Relaxed surfaces of LiBiMgO4 (P4122)

Miller indices refer to the conventional cell with roughly a = 6.2 Å, c = 8.6 Å. A slab's termination, or an adsorbate's site, needn't be the most stable one. Unless it was free, the lattice is the bulk crystal's, which may come from another functional.

A (112) slab (16 Bi, 16 Li, 16 Mg and 64 O atoms), relaxed in r2SCAN+rVV10 with the first 44 atoms held:
112
Lattice="8.7458 0 0 0 12.3368 0 0 0 26.8745" pbc="T T F"
Li 0.856 11.667 11.728
Bi 1.234 8.514 11.796
O 3.245 11.651 11.841
Mg 6.511 0.704 11.895
O 3.245 2.093 11.949
O 7.658 2.285 11.895
Mg 4.373 3.754 11.929
O 7.799 5.256 11.87
O 3.252 5.353 11.911
Mg 6.608 6.872 11.895
O 3.252 8.391 11.88
O 7.799 8.488 11.92
Mg 4.373 9.991 11.861
O 7.658 11.46 11.895
Bi 1.234 5.23 11.995
Li 0.856 2.078 12.063
O 1.128 6.919 13.285
Li 3.517 7.033 13.27
Bi 7.511 10.049 13.338
O 1.121 0.681 13.414
O 1.088 3.78 13.398
O 0.947 9.924 13.363
Bi 3.139 0.596 13.537
O 5.32 0.72 13.511
O 5.461 6.864 13.476
O 5.494 9.964 13.461
Li 7.89 3.612 13.605
O 5.501 3.725 13.59
Li 5.229 8.567 14.812
Bi 5.607 5.414 14.88
Mg 0 6.891 14.945
O 7.618 8.551 14.925
Mg 0 0.654 15.014
O 3.426 2.156 14.955
O 7.625 2.253 14.995
Mg 2.235 3.772 14.979
O 7.625 5.291 14.964
O 3.426 5.388 15.004
O 3.285 8.36 14.98
Mg 2.138 9.941 14.979
O 7.618 11.33 15.033
O 3.285 11.522 14.979
Bi 5.607 2.13 15.079
Li 5.229 11.314 15.147
Bi 3.047 6.937 6.986
O 1.004 9.398 7.313
O 1.032 7.967 7.363
O 5.645 9.744 7.414
O 5.111 6.441 7.589
Li 7.877 9.664 7.584
O 2.013 5.544 8.086
O 3.455 8.281 8.645
O 7.554 11.382 8.672
Mg 0.174 6.654 8.782
Bi 5.589 8.035 8.819
Mg 2.234 9.816 8.816
Bi 5.516 11.261 8.805
O 3.399 11.503 8.81
O 7.388 2.23 8.89
O 3.371 2.295 8.859
O 7.598 8.261 8.877
Mg 2.233 3.872 8.967
O 7.608 5.214 8.985
Li 5.412 2.369 9.063
Li 5.688 5.31 9.113
Mg 8.386 0.686 9.224
O 5.342 0.58 10.165
Bi 3.15 0.817 10.236
O 5.501 9.826 10.239
Li 7.825 9.822 10.236
Bi 7.546 3.701 10.345
O 5.455 3.784 10.313
O 1.151 0.674 10.355
O 5.361 6.822 10.408
O 1.061 9.952 10.367
O 1.029 3.744 10.472
O 1.22 6.839 10.512
Li 3.494 6.867 10.685
Li 7.858 3.766 16.211
O 5.601 3.804 16.353
O 5.4 6.881 16.4
O 5.427 0.677 16.471
O 0.985 3.769 16.454
O 1.099 6.824 16.546
Bi 3.177 6.973 16.535
O 5.527 9.918 16.467
O 0.928 10.024 16.63
O 1.075 0.722 16.746
Li 3.448 0.723 16.686
Bi 7.538 9.842 16.659
Li 1.324 5.3 17.727
Mg 4.073 10.009 17.677
Li 1.019 8.297 17.755
O 3.243 5.46 17.896
Mg 6.603 6.773 17.908
Mg 6.618 0.771 18.005
O 3.273 2.433 17.954
Bi 1.23 2.524 18.024
O 7.749 8.316 18.003
O 3.024 8.468 17.959
Mg 4.552 4.025 18.071
O 7.652 11.436 18.058
O 7.774 2.351 18.212
O 3.301 11.682 18.184
Bi 1.172 11.598 18.279
O 6.361 5.076 18.759
O 0.717 4.193 19.227
Li 3.459 1 19.277
O 1.362 1.041 19.508
O 5.379 1.243 19.546
O 5.328 2.611 19.636
Bi 7.467 3.707 19.828

A (112) slab (16 Bi, 16 Li, 16 Mg and 64 O atoms), relaxed in r2SCAN+rVV10 with the first 54 atoms held:
112
Lattice="8.7458 0 0 0 12.3368 0 0 0 25.5892" pbc="T T F"
O 1.128 0.782 10.329
O 0.947 3.787 10.408
Bi 7.511 3.912 10.382
O 1.088 9.981 10.443
O 5.461 0.727 10.52
O 5.494 3.827 10.505
O 1.121 6.881 10.458
Bi 3.139 6.796 10.581
O 5.32 6.92 10.555
Li 7.89 9.812 10.649
O 5.501 9.925 10.634
Li 5.229 2.43 11.856
Bi 5.607 11.614 11.924
Mg 0 0.754 11.989
O 3.285 2.223 12.024
O 7.618 2.415 11.97
Mg 2.138 3.804 12.024
O 3.285 5.385 12.023
O 3.426 8.356 11.999
O 7.625 8.453 12.039
Mg 2.235 9.972 12.024
O 7.625 11.491 12.008
O 3.426 11.588 12.048
O 7.618 5.193 12.078
Mg 0 6.854 12.058
Bi 5.607 8.33 12.123
Li 5.229 5.178 12.191
O 5.501 10.019 13.413
Li 7.89 10.133 13.398
O 5.32 0.687 13.492
Bi 3.139 0.812 13.466
O 5.494 3.781 13.542
O 5.461 6.88 13.527
O 1.121 0.727 13.589
O 0.947 3.82 13.639
O 1.088 9.964 13.605
Bi 7.511 3.696 13.665
Li 3.517 6.712 13.733
O 1.128 6.825 13.718
Li 0.856 11.667 14.94
Bi 1.234 8.514 15.008
Mg 6.511 0.704 15.108
O 7.658 2.285 15.108
Mg 4.373 3.754 15.142
O 7.799 5.256 15.083
O 3.252 5.353 15.123
Mg 6.608 6.872 15.108
O 3.252 8.391 15.092
O 7.799 8.488 15.132
Mg 4.373 9.991 15.073
O 7.658 11.46 15.108
O 3.245 11.651 15.054
O 3.245 2.093 15.162
Bi 1.234 5.23 15.207
Bi 3.193 7.373 7.322
Li 7.813 3.959 7.395
O 1.19 7.095 7.375
Bi 7.669 9.844 7.351
O 5.488 11.127 7.368
O 5.476 0.141 7.517
O 0.926 3.875 7.507
O 1.053 9.994 7.486
O 1.424 0.685 7.579
O 5.181 8.368 7.647
Li 3.542 0.626 7.749
O 6.166 5.099 7.988
Li 1.149 5.522 8.462
O 3.356 5.683 8.74
Bi 1.301 2.372 8.759
O 3.376 2.397 8.842
O 7.398 5.385 8.769
Mg 6.3 7.144 8.788
O 7.882 11.431 8.796
O 7.678 2.421 8.877
Mg 4.453 4.047 8.909
O 7.677 8.509 8.898
Mg 4.431 9.889 8.917
Mg 6.726 0.657 9.032
Bi 1.304 11.399 8.999
O 3.335 11.529 9.018
O 3.045 8.401 9.148
Li 0.911 8.357 9.163
Li 3.523 0.926 10.342
Li 0.954 2.006 15.171
Li 3.865 7.053 16.185
O 1.11 0.562 16.509
O 0.886 6.824 16.532
O 1.134 3.796 16.637
O 5.514 9.923 16.59
Li 8.019 3.406 16.686
O 5.766 6.687 16.738
O 1.146 9.772 16.663
Bi 7.595 10.077 16.688
Bi 3.111 0.464 16.836
O 5.273 0.843 16.835
O 4.801 3.89 17.156
Li 5.586 8.463 17.717
Mg 8.5 0.718 17.831
Mg 2.66 3.659 17.846
Mg 7.845 6.783 17.769
Mg 2.784 9.369 17.777
Li 5.416 11.363 17.858
O 7.543 2.334 18.04
O 3.458 11.168 18.015
O 3.843 7.731 18.135
O 7.483 8.612 18.093
O 7.389 11.55 18.095
O 3.064 1.849 18.32
Bi 4.844 5.85 18.397
Bi 5.528 2.276 18.453
O 6.71 5.721 19.09
O 3.26 4.948 19.184

A (001) slab (16 Bi, 16 Li, 16 Mg and 64 O atoms), relaxed in r2SCAN+rVV10 with the first 58 atoms held:
112
Lattice="6.1842 0 0 0 12.3684 0 0 0 31.8621" pbc="T T F"
Mg 1.58 1.58 11.581
Mg 1.58 7.765 11.581
O 4.559 3.22 12.599
O 4.622 6.161 12.641
O 4.559 9.404 12.599
O 4.622 12.345 12.641
O 1.625 3.22 12.738
Bi 3.092 4.838 12.668
Li 0 4.974 12.668
O 1.562 6.161 12.695
O 1.625 9.404 12.738
Bi 3.092 11.022 12.668
Li 0 11.158 12.668
O 1.562 12.345 12.695
Mg 4.604 1.58 13.756
Mg 4.604 7.765 13.756
Li 1.211 0 14.843
Bi 1.346 3.092 14.843
O 0.024 4.622 14.816
O 2.964 4.559 14.774
Li 1.211 6.184 14.843
Bi 1.346 9.276 14.843
O 2.964 10.743 14.774
O 0.024 10.807 14.816
O 0.024 1.562 14.871
O 2.964 1.625 14.913
O 0.024 7.746 14.871
O 2.964 7.809 14.913
Mg 4.604 4.604 15.931
Mg 4.604 10.788 15.931
O 1.625 2.964 16.949
O 1.625 9.148 16.949
O 1.562 0.024 16.991
O 4.622 0.024 17.046
Li 0 1.211 17.019
Bi 3.092 1.346 17.019
O 1.562 6.208 16.991
O 4.622 6.208 17.046
Li 0 7.395 17.019
Bi 3.092 7.531 17.019
O 4.559 2.964 17.088
O 4.559 9.148 17.088
Mg 1.58 4.604 18.106
Mg 1.58 10.788 18.106
O 3.22 1.625 19.124
O 3.22 7.809 19.124
Li 4.974 0 19.194
O 6.161 1.562 19.167
Bi 4.838 3.092 19.194
O 6.161 4.622 19.221
Li 4.974 6.184 19.194
O 6.161 7.746 19.167
Bi 4.838 9.276 19.194
O 6.161 10.807 19.221
O 3.22 4.559 19.263
O 3.22 10.743 19.263
Mg 1.58 1.58 20.282
Mg 1.58 7.765 20.282
O 4.578 0.158 7.9
Mg 3.559 10.84 7.894
O 2.047 9.369 8.028
O 1.556 2.762 8.206
O 4.59 6.407 8.221
O 1.906 12.102 8.195
Li 6.152 1.442 8.305
O 1.497 6.319 8.348
Bi 3.059 1.445 8.388
O 4.61 2.882 8.416
Li 6.15 7.448 8.407
Bi 3.043 7.604 8.366
O 4.706 9.284 8.415
Mg 1.597 4.535 9.213
Mg 1.393 10.699 9.441
Li 5.014 6.189 10.44
O 0.019 7.817 10.429
O 3.262 1.535 10.471
O 6.162 1.552 10.488
Bi 4.861 3.129 10.466
O 3.205 4.542 10.543
O 0.029 4.635 10.461
O 3.221 7.831 10.452
Bi 4.817 9.291 10.508
O 3.164 10.734 10.522
O 6.079 10.873 10.601
Li 4.955 0.107 10.713
Li 0.223 4.954 21.08
O 4.533 3.149 21.281
O 4.57 9.52 21.319
Li 6.143 11.11 21.28
O 4.584 0.039 21.425
O 1.6 3.304 21.435
Bi 3.18 4.846 21.362
O 1.656 6.19 21.415
O 1.566 9.386 21.393
Bi 3.074 11.057 21.379
O 1.501 12.34 21.422
O 4.833 6.002 21.456
Mg 4.512 1.633 22.621
Li 1.039 0.041 23.432
O 3.243 4.74 23.449
Mg 5.108 5.926 23.427
Bi 1.397 9.071 23.45
Mg 4.563 9.134 23.372
O 3.011 10.545 23.435
Bi 1.461 3.084 23.528
O 0.02 1.679 23.564
Li 1.866 6.154 23.626
O 6.182 10.493 23.649
O 2.871 1.701 23.748
O 5.989 7.711 23.685
O 0.468 4.787 23.938
O 2.94 7.83 23.86

A (110) slab (12 Bi, 12 Li, 12 Mg and 48 O atoms), relaxed in r2SCAN+rVV10:
84
Lattice="8.701 0 0 0 8.7458 0 0 0 27.5786" pbc="T T F"
O 4.074 0.942 8.006
Mg 5.956 1.413 8.126
Li 6.482 5.19 8.119
O 6.27 8.147 8.1
Li 0.075 3.386 8.225
O 8.699 1.202 8.275
O 2.092 3.204 8.296
O 8.457 5.325 8.345
O 4.502 5.586 8.266
O 6.427 3.272 8.361
O 2.247 7.829 8.411
Bi 2.022 1.205 8.556
Bi 4.331 7.567 8.552
Mg 3.31 4.363 9.317
Mg 7.733 8.631 9.388
O 6.399 1.176 10.252
Bi 0.07 5.589 10.276
Bi 6.533 3.232 10.412
O 8.632 3.386 10.508
O 6.611 5.36 10.549
O 2.27 1.111 10.557
O 2.167 5.458 10.613
O 0.103 7.595 10.57
O 4.323 7.698 10.557
O 4.424 3.293 10.67
Li 2.177 7.904 10.795
Li 4.248 0.862 10.877
Mg 1.099 2.229 11.636
Mg 5.437 6.526 11.649
Li 6.511 0.858 12.442
O 0.098 5.49 12.493
Li 8.689 7.83 12.497
O 6.463 3.203 12.574
O 4.411 1.132 12.74
O 8.652 1.067 12.702
O 2.25 3.418 12.748
O 2.181 7.615 12.721
O 6.548 7.681 12.746
O 4.293 5.326 12.773
Bi 2.18 5.595 12.811
Bi 4.344 3.153 12.857
Mg 7.645 4.386 13.706
Mg 3.294 8.732 13.873
Bi 8.694 1.219 14.721
O 6.6 0.955 14.831
O 0.06 3.24 14.839
O 2.197 5.438 14.832
Bi 6.53 7.524 14.768
O 8.643 7.793 14.805
O 4.302 3.306 14.877
O 6.531 5.503 14.857
O 2.113 1.17 15.004
Li 2.161 3.515 15.136
Li 4.338 5.288 15.081
O 4.449 7.629 15.085
Mg 5.449 2.144 15.943
Mg 1.087 6.593 15.929
Li 8.598 3.511 16.702
Li 6.527 5.215 16.783
O 0.073 1.08 16.909
O 6.62 3.262 17.022
O 8.673 5.42 17.022
O 4.454 5.523 17.009
O 6.518 7.661 16.965
O 2.261 7.759 17.03
O 4.281 0.987 17.07
Bi 2.183 1.141 17.166
O 2.048 3.197 17.327
Bi 4.42 7.53 17.303
Mg 3.383 4.487 18.191
Mg 7.661 0.01 18.261
Bi 6.373 3.167 19.023
Bi 8.681 5.551 19.027
O 2.077 1.1 19.218
O 6.598 5.29 19.168
O 4.107 7.794 19.234
O 6.442 1.169 19.282
O 4.349 3.171 19.303
O 0.151 7.533 19.313
Li 4.425 0.987 19.354
Mg 1.606 2.96 19.453
O 1.919 4.971 19.478
Li 2.131 7.929 19.46
O 8.425 3.43 19.573

A (100) slab (8 Bi, 8 Li, 8 Mg and 32 O atoms), relaxed in r2SCAN+rVV10 with the first 22 atoms held:
56
Lattice="6.1842 0 0 0 8.701 0 0 0 26.8284" pbc="T T F"
O 2.964 0.07 11.789
O 3.22 4.281 11.789
Mg 1.58 5.438 11.834
Mg 4.604 7.613 11.834
O 0.024 0.027 11.852
O 6.161 4.323 11.852
Bi 3.092 2.175 12.068
Li 0 2.175 12.204
Li 1.211 0 13.414
O 1.562 2.148 13.391
O 4.622 2.203 13.391
Li 4.974 4.351 13.414
O 4.622 6.498 13.438
O 1.562 6.553 13.438
Li 0 6.526 14.625
Bi 3.092 6.526 14.761
Mg 4.604 1.088 14.995
Mg 1.58 3.263 14.995
O 3.22 4.42 15.039
O 6.161 4.378 14.976
O 2.964 8.632 15.039
O 0.024 8.674 14.976
O 1.467 6.401 7.251
O 4.715 6.649 7.251
Li 6.077 5.362 7.424
Li 0.105 7.688 7.425
Bi 3.091 6.525 8.389
O 0.119 0.304 8.732
O 6.064 4.045 8.732
O 3.203 4.408 8.869
O 2.98 8.643 8.868
Mg 4.594 0.931 9.177
Mg 1.59 3.419 9.176
O 4.517 6.484 10.186
O 1.666 6.567 10.186
Bi 4.819 4.427 10.3
Bi 1.365 8.624 10.3
O 1.639 2.052 10.502
O 4.546 2.298 10.502
O 4.545 6.403 16.327
O 1.639 6.649 16.327
Bi 1.365 0.077 16.528
Bi 4.82 4.274 16.528
O 1.667 2.133 16.642
O 4.518 2.217 16.642
Mg 1.591 5.281 17.651
Mg 4.594 7.769 17.652
O 2.981 0.057 17.96
O 3.204 4.293 17.96
O 6.065 4.655 18.096
O 0.12 8.396 18.096
Bi 3.093 2.175 18.439
Li 0.107 1.011 19.404
Li 6.079 3.338 19.404
O 4.717 2.051 19.577
O 1.47 2.298 19.578
